Relaxed structures: C2/c SrAl4O7(001) on Imma Zn2SnO4(100) [spinel (110)]

2 cells of SrAl4O7(001) on 2 of Zn2SnO4(100), with [010] along [001]; the film is strained by −3.9% and −4.1% in the plane and +2.7% along its normal. The learned potential PET-MAD placed the film on the substrate, for up to three pairs of terminations. DFT then relaxed up to 6 Å on each side of the interface, with the rest of the substrate held and the rest of the film rigid, and the same atoms of each slab alone.

The interface (56 Al, 226 O, 32 Sn, 14 Sr and 64 Zn atoms), relaxed in r2SCAN+rVV10:
392
Lattice="0 8.6596 0 -12.4719 0 0 0 0 57.6" pbc="T T F"
O -6.434 6.796 7.218
O -0.198 6.796 7.218
O -11.803 1.798 7.411
O -5.567 1.798 7.411
Sn -12.334 8.655 7.851
Sn -6.098 8.655 7.851
Zn -11.736 5.498 8.007
Zn -5.5 5.498 8.007
O -7.718 8.602 9.01
O -1.482 8.602 9.01
Zn -10.824 1.905 9.093
Zn -4.588 1.905 9.093
O -10.956 4.312 9.135
O -4.72 4.312 9.135
O -10.816 8.512 9.113
O -4.58 8.512 9.113
O -7.754 4.628 9.202
O -1.518 4.628 9.202
Zn -7.844 6.718 9.302
Zn -1.608 6.718 9.302
O -9.438 2.311 10.445
O -3.202 2.311 10.445
Zn -7.787 1.179 10.511
Zn -1.551 1.179 10.511
Sn -9.338 4.346 10.498
Sn -3.102 4.346 10.498
O -12.353 2.265 10.565
O -6.117 2.265 10.565
Sn -6.271 4.283 10.616
Sn -0.035 4.283 10.616
O -6.296 6.345 10.648
O -0.06 6.345 10.648
O -9.282 6.373 10.648
O -3.046 6.373 10.648
Zn -10.916 7.447 10.675
Zn -4.68 7.447 10.675
O -10.888 4.298 11.947
O -4.652 4.298 11.947
O -7.83 4.304 11.99
O -1.594 4.304 11.99
Zn -10.901 2.182 12.079
Zn -4.665 2.182 12.079
Zn -7.792 6.451 12.126
Zn -1.556 6.451 12.126
O -10.909 0.047 12.212
O -4.673 0.047 12.212
O -7.799 8.648 12.181
O -1.563 8.648 12.181
Sn -9.354 0 13.579
Sn -6.236 0 13.579
Sn -3.118 0 13.579
Sn 0 0 13.579
O -12.366 2.038 13.579
O -9.46 2.038 13.579
O -6.13 2.038 13.579
O -3.224 2.038 13.579
Zn -7.795 3.108 13.579
Zn -1.559 3.108 13.579
Zn -10.913 5.552 13.579
Zn -4.677 5.552 13.579
O -9.248 6.622 13.579
O -6.341 6.622 13.579
O -3.013 6.622 13.579
O -0.106 6.622 13.579
O -10.913 0.006 14.979
O -4.677 0.006 14.979
O -7.795 8.654 14.979
O -1.559 8.654 14.979
Zn -10.913 2.165 15.076
Zn -4.677 2.165 15.076
Zn -7.795 6.495 15.076
Zn -1.559 6.495 15.076
O -10.913 4.324 15.173
O -7.795 4.335 15.173
O -4.677 4.324 15.173
O -1.559 4.335 15.173
Zn -7.795 1.222 16.572
Zn -1.559 1.222 16.572
O -12.366 2.292 16.572
O -9.46 2.292 16.572
O -6.13 2.292 16.572
O -3.224 2.292 16.572
Sn -9.354 4.33 16.572
Sn -6.236 4.33 16.572
Sn -3.118 4.33 16.572
Sn 0 4.33 16.572
O -9.248 6.368 16.572
O -6.341 6.368 16.572
O -3.013 6.368 16.572
O -0.106 6.368 16.572
Zn -10.913 7.438 16.572
Zn -4.677 7.438 16.572
O -10.913 4.324 17.971
O -7.795 4.335 17.971
O -4.677 4.324 17.971
O -1.559 4.335 17.971
Zn -10.913 2.165 18.068
Zn -4.677 2.165 18.068
Zn -7.795 6.495 18.068
Zn -1.559 6.495 18.068
O -10.913 0.006 18.165
O -4.677 0.006 18.165
O -7.795 8.654 18.165
O -1.559 8.654 18.165
Sn -9.354 0 19.564
Sn -6.236 0 19.564
Sn -3.118 0 19.564
Sn 0 0 19.564
O -12.366 2.038 19.564
O -9.46 2.038 19.564
O -6.13 2.038 19.564
O -3.224 2.038 19.564
Zn -7.795 3.108 19.564
Zn -1.559 3.108 19.564
Zn -10.913 5.552 19.564
Zn -4.677 5.552 19.564
O -9.248 6.622 19.564
O -6.341 6.622 19.564
O -3.013 6.622 19.564
O -0.106 6.622 19.564
O -10.913 0.006 20.963
O -4.677 0.006 20.963
O -7.795 8.654 20.963
O -1.559 8.654 20.963
Zn -10.913 2.165 21.06
Zn -4.677 2.165 21.06
Zn -7.795 6.495 21.06
Zn -1.559 6.495 21.06
O -10.913 4.324 21.157
O -7.795 4.335 21.157
O -4.677 4.324 21.157
O -1.559 4.335 21.157
Zn -7.795 1.222 22.556
Zn -1.559 1.222 22.556
O -12.366 2.292 22.556
O -9.46 2.292 22.556
O -6.13 2.292 22.556
O -3.224 2.292 22.556
Sn -9.354 4.33 22.556
Sn -6.236 4.33 22.556
Sn -3.118 4.33 22.556
Sn 0 4.33 22.556
O -9.248 6.368 22.556
O -6.341 6.368 22.556
O -3.013 6.368 22.556
O -0.106 6.368 22.556
Zn -10.913 7.438 22.556
Zn -4.677 7.438 22.556
O -10.913 4.324 23.955
O -7.795 4.335 23.955
O -4.677 4.324 23.955
O -1.559 4.335 23.955
O -10.913 0.006 24.149
O -4.677 0.006 24.149
Zn -10.913 2.165 24.052
Zn -4.677 2.165 24.052
Zn -7.795 6.495 24.052
Zn -1.559 6.495 24.052
O -7.795 8.654 24.149
O -1.559 8.654 24.149
Sn -9.354 0 25.548
Sn -6.236 0 25.548
Sn -3.118 0 25.548
Sn 0 0 25.548
O -12.366 2.038 25.548
O -9.46 2.038 25.548
O -6.13 2.038 25.548
O -3.224 2.038 25.548
Zn -7.795 3.108 25.548
Zn -1.559 3.108 25.548
Zn -10.913 5.552 25.548
Zn -4.677 5.552 25.548
O -9.248 6.622 25.548
O -6.341 6.622 25.548
O -3.013 6.622 25.548
O -0.106 6.622 25.548
O -10.919 0.032 26.922
O -4.667 0.038 26.898
Zn -10.897 2.322 26.941
O -7.794 8.616 26.912
O -1.566 8.567 26.91
Zn -7.833 6.402 26.988
Zn -4.633 2.199 27.109
O -7.819 4.288 27.174
O -10.938 4.381 27.199
O -4.594 4.375 27.199
Zn -1.592 6.509 27.201
O -1.609 4.468 27.325
Zn -1.609 1.266 28.256
Zn -4.852 7.397 28.34
O -12.451 2.322 28.389
Zn -10.852 7.427 28.417
Zn -7.742 1.194 28.512
O -9.415 2.261 28.468
Sn -6.204 4.283 28.511
O -9.283 6.307 28.521
O -6.404 6.319 28.48
O -6.116 2.25 28.559
O -3.209 2.312 28.615
Sn -9.348 4.288 28.666
Sn -0.009 4.38 28.68
Sn -3.132 4.375 28.822
O -0.046 6.416 28.787
O -3.112 6.479 28.868
Zn -10.996 1.975 29.665
O -1.394 0.211 29.933
Zn -7.783 6.714 29.855
O -4.787 8.602 29.85
O -11.024 0.079 30.004
O -10.925 3.972 29.951
O -4.779 4.165 29.985
O -7.689 4.451 29.97
O -7.909 8.633 29.956
O -1.497 4.003 30.136
Zn -4.836 1.907 30.228
Zn -0.152 7.353 30.642
Sn -3.129 7.976 30.622
Zn -1.545 2.105 30.663
Sn -9.454 0.072 31.213
O -9.026 6.805 31.472
O -3.13 1.303 31.558
Zn -6.678 3.917 31.562
O -1.899 6.802 31.663
O -8.684 1.796 31.79
O -5.678 2.274 32.049
O -11.784 6.504 32.147
O -4.228 7.393 32.585
O -0.783 2.076 32.684
O -5.246 4.687 32.821
O -10.806 0.276 32.899
O -10.896 3.209 32.917
O -8.17 4.381 32.936
Sr -0.529 4.647 32.87
Al -8.422 6.103 32.945
Al -9.199 2.968 32.986
Al -2.381 1.488 33.137
O -6.929 6.939 33.164
Al -2.606 7.149 33.245
Sr -6.911 0.677 33.297
Al -11.665 1.743 33.395
Al -4.955 3.111 33.439
Al -5.348 6.305 33.355
Al -11.171 7.3 33.524
O -2.185 0.004 33.928
O -3.318 2.704 34.023
O -9.599 6.681 34.132
O -2.341 5.932 34.433
O -8.729 2.13 34.482
O -5.815 2.641 34.904
O -12.059 7.13 35.009
O -5.012 6.16 35.132
O -11.423 1.633 35.191
O -12.261 4.348 35.421
O -6.084 0.009 35.502
Al -9.726 1.481 35.749
Al -3.019 2.731 35.819
Al -3.42 5.765 35.792
Al -9.19 6.976 35.841
O -1.451 2.067 35.875
Sr -7.66 3.886 35.979
O -7.638 6.253 35.956
Al -12.399 2.798 36.122
Al -6.151 7.083 36.121
Sr -1.412 8.292 36.107
Al -5.655 1.486 36.228
Al -11.919 5.843 36.189
O -9.295 8.6 36.355
O -3.293 4.242 36.552
O -3.993 1.606 36.813
O -10.259 5.971 36.84
O -9.451 2.558 37.113
O -3.174 6.895 37.121
O -6.611 1.876 37.625
O -0.376 6.185 37.634
O -12.04 2.779 37.887
O -5.804 7.108 37.887
O -0.5 0.163 38.224
O -6.736 4.493 38.224
Al -10.394 2.999 38.489
Al -4.158 7.329 38.489
Al -3.695 1.747 38.596
Al -9.931 6.077 38.596
Sr -8.395 0.548 38.727
O -2.166 2.497 38.719
Sr -2.159 4.878 38.727
O -8.402 6.827 38.719
Al -0.644 1.738 38.847
Al -6.88 6.068 38.847
Al -6.407 2.992 38.958
Al -0.171 7.322 38.958
O -3.84 0.174 39.221
O -10.076 4.503 39.221
O -4.758 2.793 39.563
O -10.994 7.123 39.563
O -10.167 1.877 39.82
O -3.931 6.207 39.82
O -7.365 2.601 40.355
O -1.129 6.931 40.355
O -0.303 1.683 40.614
O -6.539 6.013 40.614
O -1.207 4.303 40.952
O -7.443 8.633 40.952
Al -11.126 1.487 41.217
Al -4.89 5.816 41.217
Al -4.414 2.742 41.329
Al -10.65 7.071 41.329
Sr -9.136 3.93 41.449
Sr -2.9 8.26 41.449
O -2.892 1.983 41.45
O -9.128 6.313 41.45
Al -1.364 2.733 41.58
Al -7.6 7.063 41.58
Al -7.136 1.48 41.687
Al -0.9 5.809 41.687
O -4.555 4.317 41.952
O -10.791 8.647 41.952
O -5.492 1.703 42.29
O -11.728 6.033 42.29
O -10.909 2.615 42.546
O -4.673 6.945 42.546
O -8.092 1.863 43.089
O -1.856 6.193 43.089
O -1.038 2.779 43.347
O -7.274 7.108 43.347
O -1.97 0.163 43.684
O -8.206 4.493 43.684
Al -11.864 2.999 43.949
Al -5.628 7.329 43.949
Al -5.165 1.747 44.057
Al -11.401 6.077 44.057
Sr -9.864 0.548 44.188
O -3.636 2.497 44.179
Sr -3.628 4.878 44.188
O -9.872 6.827 44.179
Al -2.114 1.738 44.308
Al -8.349 6.068 44.308
Al -7.876 2.992 44.419
Al -1.64 7.322 44.419
O -5.309 0.174 44.682
O -11.545 4.503 44.682
O -6.228 2.793 45.024
O -12.463 7.123 45.024
O -11.637 1.877 45.28
O -5.401 6.207 45.28
O -8.738 2.655 45.91
O -2.502 6.985 45.91
O -1.76 1.691 46.065
O -7.996 6.021 46.065
O -8.785 0.03 46.243
O -2.549 4.359 46.243
Al -0.118 1.48 46.688
Al -6.354 5.81 46.688
Al -5.897 2.723 46.778
Al -12.133 7.053 46.778
O -4.342 2.038 46.892
Al -2.829 2.826 46.93
Sr -10.622 3.951 46.915
O -10.578 6.368 46.892
Al -9.065 7.156 46.93
Sr -4.386 8.28 46.915
Al -8.481 1.43 47.175
Al -2.245 5.76 47.175
O -6.075 4.288 47.44
O -12.311 8.618 47.44
O -6.814 1.625 47.837
O -0.578 5.955 47.837
O -12.328 2.563 48.036
O -6.092 6.893 48.036
O -9.484 1.851 48.57
O -2.494 3.135 48.617
O -3.248 6.181 48.57
O -8.73 7.465 48.617
O -3.302 0.241 49.074
O -9.538 4.571 49.074
Al -8.738 3.137 49.429
Al -0.868 3.12 49.364
Al -7.104 7.45 49.364
Al -2.502 7.467 49.429
Sr -11.733 0.462 49.731
Al -6.205 1.683 49.687
Al -3.057 1.828 49.741
Sr -5.497 4.792 49.731
Al -12.441 6.013 49.687
Al -9.293 6.158 49.741
O -4.664 2.434 50.067
O -10.9 6.764 50.067
O -6.429 0.094 50.196
O -7.261 2.99 50.216
O -0.193 4.424 50.196
O -1.025 7.32 50.216
O -1.384 1.771 50.388
O -7.62 6.101 50.388

The strained slab of C2/c SrAl4O7(001) alone (56 Al, 98 O and 14 Sr atoms), relaxed in r2SCAN+rVV10:
168
Lattice="0 8.6596 0 -12.4719 0 0 0 0 32" pbc="T T F"
O -3.588 6.642 7.061
O -4.388 1.643 7.188
O -11.131 0.262 7.268
O -1.07 2.083 7.274
O -11.044 3.195 7.32
O -0.447 6.739 7.33
O -5.387 4.452 7.36
O -6.638 6.96 7.528
Al -2.682 1.56 7.747
Al -11.896 1.689 7.728
Al -5.073 6.085 7.723
Sr -6.611 0.694 7.79
Sr -0.915 4.423 7.833
Al -2.141 7.135 7.849
Al -9.476 3.251 7.925
O -8.364 4.497 8.041
Al -11.411 7.406 7.979
Al -4.772 3.099 8.128
Al -8.022 6.168 8.207
O -9.629 6.899 8.336
O -2.347 0.063 8.495
O -3.102 3.059 8.789
O -8.78 1.985 8.877
O -2.08 6.106 9.32
O -5.825 2.607 9.468
O -11.44 1.666 9.619
O -4.994 6.122 9.649
O -11.605 7.204 9.775
O -6.104 0.008 10.046
O -12.183 4.326 9.985
O -7.777 6.379 10.052
Al -9.777 1.429 10.229
Al -9.604 7.073 10.173
Al -3.4 5.834 10.401
Al -2.947 2.821 10.536
Sr -7.651 3.875 10.539
O -1.419 2.075 10.593
Al -6.186 7.058 10.585
Sr -1.354 8.298 10.613
Al -12.342 2.759 10.672
Al -5.644 1.473 10.79
Al -11.878 5.792 10.806
O -9.33 8.592 10.919
O -3.34 4.324 11.237
O -3.997 1.642 11.378
O -10.172 5.859 11.378
O -9.506 2.564 11.577
O -3.142 6.977 11.702
O -6.629 1.879 12.168
O -0.34 6.153 12.211
O -12.037 2.776 12.43
O -5.801 7.106 12.43
O -0.497 0.161 12.767
O -6.734 4.491 12.767
Al -10.391 2.997 13.032
Al -4.155 7.327 13.032
Al -3.692 1.745 13.14
Al -9.928 6.075 13.14
Sr -8.392 0.546 13.271
O -2.163 2.495 13.263
Sr -2.156 4.876 13.271
O -8.399 6.825 13.263
Al -0.641 1.736 13.391
Al -6.877 6.066 13.391
Al -6.404 2.99 13.502
Al -0.168 7.319 13.502
O -3.837 0.172 13.765
O -10.073 4.501 13.765
O -4.755 2.791 14.107
O -10.991 7.121 14.107
O -10.165 1.875 14.364
O -3.929 6.205 14.364
O -7.362 2.599 14.899
O -1.126 6.929 14.899
O -0.3 1.681 15.158
O -6.536 6.01 15.158
O -1.204 4.301 15.495
O -7.44 8.631 15.495
Al -11.123 1.485 15.761
Al -4.887 5.814 15.761
Al -4.411 2.74 15.873
Al -10.647 7.069 15.873
O -2.889 1.981 15.994
Sr -9.133 3.928 15.992
O -9.125 6.311 15.994
Sr -2.897 8.258 15.992
Al -1.361 2.731 16.124
Al -7.597 7.061 16.124
Al -7.133 1.478 16.231
Al -0.897 5.807 16.231
O -4.552 4.315 16.496
O -10.788 8.645 16.496
O -5.489 1.701 16.834
O -11.725 6.031 16.834
O -10.906 2.613 17.09
O -4.671 6.943 17.09
O -8.089 1.861 17.633
O -1.853 6.191 17.633
O -1.035 2.776 17.891
O -7.271 7.106 17.891
O -1.967 0.161 18.228
O -8.203 4.491 18.228
Al -11.861 2.997 18.493
Al -5.625 7.327 18.493
Al -5.162 1.745 18.6
Al -11.398 6.075 18.6
Sr -9.861 0.546 18.731
O -3.633 2.495 18.723
Sr -3.626 4.876 18.731
O -9.869 6.825 18.723
Al -2.111 1.736 18.852
Al -8.347 6.066 18.852
Al -7.873 2.99 18.962
Al -1.637 7.319 18.962
O -5.306 0.172 19.225
O -11.542 4.501 19.225
O -6.225 2.791 19.567
O -12.461 7.121 19.567
O -11.634 1.875 19.824
O -5.398 6.205 19.824
O -8.735 2.653 20.454
O -2.499 6.983 20.454
O -1.757 1.689 20.609
O -7.993 6.019 20.609
O -8.782 0.028 20.787
O -2.546 4.357 20.787
Al -0.115 1.478 21.231
Al -6.351 5.808 21.231
Al -5.894 2.721 21.322
Al -12.13 7.051 21.322
O -4.339 2.036 21.436
O -10.575 6.366 21.436
Al -2.826 2.824 21.473
Sr -10.619 3.949 21.459
Al -9.062 7.154 21.473
Sr -4.383 8.278 21.459
Al -8.479 1.428 21.719
Al -2.243 5.758 21.719
O -6.073 4.286 21.984
O -12.309 8.616 21.984
O -6.811 1.623 22.381
O -0.575 5.953 22.381
O -12.325 2.561 22.58
O -6.09 6.891 22.58
O -9.481 1.849 23.113
O -3.245 6.179 23.113
O -2.491 3.133 23.16
O -8.727 7.463 23.16
O -3.299 0.239 23.617
O -9.535 4.568 23.617
Al -0.865 3.118 23.908
Al -7.101 7.448 23.908
Al -8.735 3.135 23.973
Al -2.499 7.465 23.973
Al -6.202 1.681 24.231
Al -12.438 6.011 24.231
Sr -11.73 0.46 24.275
Al -3.054 1.826 24.284
Sr -5.494 4.79 24.275
Al -9.29 6.155 24.284
O -4.661 2.432 24.611
O -10.897 6.762 24.611
O -6.426 0.092 24.74
O -0.19 4.422 24.74
O -7.258 2.988 24.76
O -1.022 7.317 24.76
O -1.381 1.769 24.931
O -7.617 6.099 24.931

The interface (56 Al, 226 O, 32 Sn, 14 Sr and 64 Zn atoms), relaxed in r2SCAN+rVV10:
392
Lattice="0 8.6596 0 -12.4719 0 0 0 0 56" pbc="T T F"
O -7.793 8.449 6.704
O -1.558 8.449 6.704
O -10.913 8.485 6.747
O -4.677 8.485 6.747
Zn -7.793 6.546 6.909
Zn -1.557 6.546 6.909
Sn -12.428 0.073 7.982
Sn -9.396 0.074 7.98
Sn -6.192 0.073 7.982
Sn -3.16 0.074 7.98
O -9.24 6.504 8.127
O -6.348 6.5 8.127
O -3.004 6.504 8.127
O -0.112 6.5 8.127
O -12.393 2.069 8.214
O -9.432 2.07 8.214
O -6.157 2.069 8.214
O -3.196 2.07 8.214
Zn -10.911 5.753 8.496
Zn -4.675 5.753 8.496
Zn -7.793 2.835 8.574
Zn -1.557 2.835 8.574
O -10.912 8.603 9.502
O -7.794 8.624 9.458
O -4.676 8.603 9.502
O -1.558 8.624 9.458
Zn -10.911 2.143 9.568
Zn -4.675 2.143 9.568
Zn -7.796 6.604 9.731
Zn -1.56 6.604 9.731
O -10.912 4.321 9.786
O -4.676 4.321 9.786
O -7.795 4.372 9.785
O -1.559 4.372 9.785
Zn -7.795 1.171 11.097
Zn -1.56 1.171 11.097
Zn -10.913 7.493 11.132
Zn -4.677 7.493 11.132
O -12.372 2.283 11.16
O -9.457 2.283 11.16
O -6.136 2.283 11.16
O -3.221 2.283 11.16
Sn -9.352 4.318 11.179
Sn -6.237 4.318 11.177
Sn -3.116 4.318 11.179
Sn -0.002 4.318 11.177
O -9.263 6.367 11.162
O -6.329 6.367 11.161
O -3.027 6.367 11.162
O -0.093 6.367 11.161
O -10.913 4.324 12.56
O -7.795 4.335 12.56
O -4.677 4.324 12.56
O -1.559 4.335 12.56
Zn -10.913 2.165 12.657
Zn -4.677 2.165 12.657
Zn -7.795 6.495 12.657
Zn -1.559 6.495 12.657
O -10.913 0.006 12.754
O -4.677 0.006 12.754
O -7.795 8.654 12.754
O -1.559 8.654 12.754
Sn -9.354 0 14.153
Sn -6.236 0 14.153
Sn -3.118 0 14.153
Sn 0 0 14.153
O -12.366 2.038 14.153
O -9.46 2.038 14.153
O -6.13 2.038 14.153
O -3.224 2.038 14.153
Zn -7.795 3.108 14.153
Zn -1.559 3.108 14.153
Zn -10.913 5.552 14.153
Zn -4.677 5.552 14.153
O -9.248 6.622 14.153
O -6.341 6.622 14.153
O -3.013 6.622 14.153
O -0.106 6.622 14.153
O -10.913 0.006 15.553
O -4.677 0.006 15.553
Zn -10.913 2.165 15.649
Zn -4.677 2.165 15.649
Zn -7.795 6.495 15.649
Zn -1.559 6.495 15.649
O -7.795 8.654 15.553
O -1.559 8.654 15.553
O -10.913 4.324 15.746
O -7.795 4.335 15.746
O -4.677 4.324 15.746
O -1.559 4.335 15.746
Zn -7.795 1.222 17.146
Zn -1.559 1.222 17.146
O -12.366 2.292 17.146
O -9.46 2.292 17.146
O -6.13 2.292 17.146
O -3.224 2.292 17.146
Sn -9.354 4.33 17.146
Sn -6.236 4.33 17.146
Sn -3.118 4.33 17.146
Sn 0 4.33 17.146
O -9.248 6.368 17.146
O -6.341 6.368 17.146
O -3.013 6.368 17.146
O -0.106 6.368 17.146
Zn -10.913 7.438 17.146
Zn -4.677 7.438 17.146
O -10.913 4.324 18.545
O -7.795 4.335 18.545
O -4.677 4.324 18.545
O -1.559 4.335 18.545
Zn -10.913 2.165 18.642
Zn -4.677 2.165 18.642
Zn -7.795 6.495 18.642
Zn -1.559 6.495 18.642
O -10.913 0.006 18.739
O -4.677 0.006 18.739
O -7.795 8.654 18.739
O -1.559 8.654 18.739
Sn -9.354 0 20.138
Sn -6.236 0 20.138
Sn -3.118 0 20.138
Sn 0 0 20.138
O -12.366 2.038 20.138
O -9.46 2.038 20.138
O -6.13 2.038 20.138
O -3.224 2.038 20.138
Zn -7.795 3.108 20.138
Zn -1.559 3.108 20.138
Zn -10.913 5.552 20.138
Zn -4.677 5.552 20.138
O -9.248 6.622 20.138
O -6.341 6.622 20.138
O -3.013 6.622 20.138
O -0.106 6.622 20.138
O -10.913 0.006 21.537
O -4.677 0.006 21.537
O -7.795 8.654 21.537
O -1.559 8.654 21.537
Zn -10.913 2.165 21.634
Zn -4.677 2.165 21.634
Zn -7.795 6.495 21.634
Zn -1.559 6.495 21.634
O -10.913 4.324 21.731
O -7.795 4.335 21.731
O -4.677 4.324 21.731
O -1.559 4.335 21.731
Zn -7.795 1.222 23.13
Zn -1.559 1.222 23.13
O -12.366 2.292 23.13
O -9.46 2.292 23.13
O -6.13 2.292 23.13
O -3.224 2.292 23.13
Sn -9.354 4.33 23.13
Sn -6.236 4.33 23.13
Sn -3.118 4.33 23.13
Sn 0 4.33 23.13
O -9.248 6.368 23.13
O -6.341 6.368 23.13
O -3.013 6.368 23.13
O -0.106 6.368 23.13
Zn -10.913 7.438 23.13
Zn -4.677 7.438 23.13
O -10.913 4.324 24.529
O -7.795 4.335 24.529
O -4.677 4.324 24.529
O -1.559 4.335 24.529
Zn -10.913 2.165 24.626
Zn -4.677 2.165 24.626
Zn -7.795 6.495 24.626
Zn -1.559 6.495 24.626
O -10.913 0.006 24.723
O -4.677 0.006 24.723
O -7.795 8.654 24.723
O -1.559 8.654 24.723
O -12.402 2.031 26.103
O -9.439 2.017 26.064
O -6.147 2.019 26.141
O -3.195 2.011 26.121
Zn -7.784 3.124 26.073
Zn -1.584 3.146 26.101
Zn -10.917 5.575 26.131
Zn -4.674 5.572 26.149
O -9.244 6.615 26.122
O -6.354 6.62 26.099
O -2.993 6.614 26.105
Sn -12.464 8.643 26.105
Sn -9.359 8.633 26.112
Sn -6.216 8.633 26.115
Sn -3.134 8.621 26.128
O -0.121 6.62 26.182
O -10.916 0.026 27.53
O -7.797 0.003 27.497
O -4.676 0.05 27.535
Zn -10.908 2.251 27.456
O -1.54 8.658 27.512
Zn -4.661 2.2 27.602
O -10.964 4.302 27.692
O -7.799 4.271 27.688
O -4.665 4.273 27.652
Zn -7.772 6.56 27.745
O -1.531 4.308 27.768
Zn -1.48 6.599 27.829
Zn -7.703 1.533 28.639
Zn -1.556 1.496 28.692
O -9.417 2.295 28.929
O -6.27 6.378 29.005
O -3.044 6.471 29.032
O -12.331 2.216 29.081
O -3.165 2.356 29.087
Sn -9.386 4.378 29.067
Sn -6.248 4.391 29.082
Sn -3.138 4.492 29.098
O -9.267 6.348 29.059
O -6.092 2.293 29.218
Sn -0.005 4.304 29.153
Zn -10.855 7.407 29.176
O -0.016 6.331 29.28
Zn -4.716 7.481 29.318
Zn -10.768 1.675 30.169
O -4.694 4.296 30.333
O -7.878 4.218 30.391
O -10.936 4.127 30.47
Zn -4.413 1.965 30.557
O -1.565 4.258 30.565
O -10.083 8.368 30.843
O -4.904 0.12 30.921
Al -9.164 7.151 31.862
O -10.529 2.133 31.991
O -4.221 6.175 32.003
O -3.693 2.958 32.119
Al -2.04 3.437 32.093
Al -7.636 4.777 32.054
Sr -0.201 6.045 32.076
Al -4.658 4.515 32.248
O -10.226 5.822 32.163
O -7.591 6.499 32.239
O -12.347 8.368 32.163
Al -10.448 3.938 32.304
Al -4.443 7.81 32.333
Sr -6.935 1.56 32.426
O -6.248 3.844 32.383
Al -10.779 0.497 32.478
O -1.088 2.095 32.498
Al -1.259 0.462 32.809
O -8.794 3.796 32.994
O -2.816 8.32 32.974
O -9.049 8.571 33.143
O -1.809 4.581 33.407
O -11.495 4.018 33.734
O -5.425 8.271 33.762
O -4.506 4.696 34.149
O -11.08 0.754 34.343
O -5.79 2.143 34.479
O -11.91 6.594 34.464
O -1.096 0.224 34.665
Al -2.899 4.973 34.714
Al -9.381 0.647 34.751
Al -8.657 3.774 34.757
Sr -7.182 6.896 34.828
Al -2.667 8.081 34.754
Sr -0.702 2.712 34.908
Al -5.68 3.762 35.008
O -7.173 4.596 34.976
Al -11.373 5.104 35.094
Al -12.025 8.145 35.087
Al -5.257 0.692 35.15
O -8.697 2.125 35.238
O -2.641 6.531 35.404
O -9.744 4.806 35.733
O -3.61 0.496 35.763
O -8.973 8.197 36.013
O -2.619 3.893 36.087
O -6.185 0.263 36.547
O -12.301 4.623 36.523
O -5.332 3.706 36.804
O -11.568 8.035 36.804
O -0.028 1.991 37.141
O -6.264 6.321 37.141
Al -3.686 3.485 37.406
Al -9.921 7.815 37.406
Al -3.222 0.407 37.514
Al -9.458 4.737 37.514
Sr -7.922 1.606 37.645
O -7.929 3.987 37.636
Sr -1.686 5.936 37.645
O -1.693 8.317 37.636
Al -0.171 0.416 37.765
Al -6.407 4.746 37.765
Al -12.17 3.492 37.876
Al -5.934 7.822 37.876
O -3.367 1.981 38.139
O -9.603 6.31 38.139
O -10.521 3.691 38.481
O -4.285 8.021 38.481
O -9.695 0.277 38.737
O -3.459 4.607 38.737
O -0.656 3.883 39.273
O -6.892 8.212 39.273
O -12.302 0.472 39.531
O -6.066 4.801 39.531
O -6.97 2.18 39.869
O -0.734 6.51 39.869
Al -10.653 0.667 40.135
Al -4.417 4.997 40.135
Al -10.178 3.743 40.246
Al -3.941 8.072 40.246
O -2.419 0.171 40.368
Sr -2.427 2.554 40.366
O -8.655 4.501 40.368
Sr -8.663 6.883 40.366
Al -7.127 3.751 40.498
Al -0.891 8.081 40.498
Al -6.663 0.675 40.604
Al -0.428 5.004 40.604
O -10.318 2.167 40.87
O -4.082 6.497 40.87
O -5.019 0.451 41.207
O -11.255 4.781 41.207
O -4.201 3.869 41.463
O -10.437 8.199 41.463
O -7.619 0.291 42.006
O -1.383 4.621 42.006
O -6.801 3.706 42.264
O -0.565 8.035 42.264
O -1.497 1.991 42.602
O -7.733 6.321 42.602
Al -5.155 3.485 42.866
Al -11.391 7.815 42.866
Al -4.692 0.407 42.974
Al -10.928 4.737 42.974
Sr -9.392 1.606 43.105
O -9.399 3.987 43.097
Sr -3.156 5.936 43.105
O -3.163 8.317 43.097
Al -1.641 0.416 43.225
Al -7.877 4.746 43.225
Al -1.167 3.492 43.336
Al -7.403 7.822 43.336
O -4.837 1.981 43.599
O -11.072 6.31 43.599
O -11.991 3.691 43.941
O -5.755 8.021 43.941
O -11.164 0.277 44.198
O -4.928 4.607 44.198
O -2.029 3.829 44.828
O -8.265 8.159 44.828
O -1.287 0.463 44.983
O -7.523 4.793 44.983
O -8.312 2.125 45.16
O -2.076 6.455 45.16
Al -12.117 0.674 45.605
Al -5.881 5.004 45.605
Al -11.66 3.761 45.695
Al -5.424 8.09 45.695
O -3.869 0.116 45.809
Sr -3.913 2.533 45.833
Al -8.592 3.658 45.847
O -10.105 4.446 45.809
Sr -10.149 6.863 45.833
Al -2.356 7.988 45.847
Al -8.009 0.724 46.093
Al -1.773 5.054 46.093
O -11.839 2.196 46.357
O -5.603 6.526 46.357
O -6.341 0.529 46.754
O -0.105 4.859 46.754
O -5.62 3.921 46.953
O -11.856 8.251 46.953
O -9.011 0.303 47.487
O -8.257 3.349 47.534
O -2.776 4.633 47.487
O -2.021 7.678 47.534
O -2.829 1.914 47.991
O -9.065 6.243 47.991
Al -2.029 3.347 48.346
Al -6.631 3.364 48.282
Al -8.265 7.677 48.346
Al -0.396 7.694 48.282
Al -5.733 0.471 48.605
Sr -11.26 1.692 48.648
Al -11.969 4.801 48.605
Sr -5.024 6.022 48.648
Al -2.584 0.327 48.658
Al -8.82 4.656 48.658
O -10.428 4.05 48.984
O -4.192 8.38 48.984
O -5.956 2.06 49.113
O -0.553 3.494 49.134
O -12.192 6.39 49.113
O -6.789 7.824 49.134
O -0.911 0.383 49.305
O -7.148 4.713 49.305
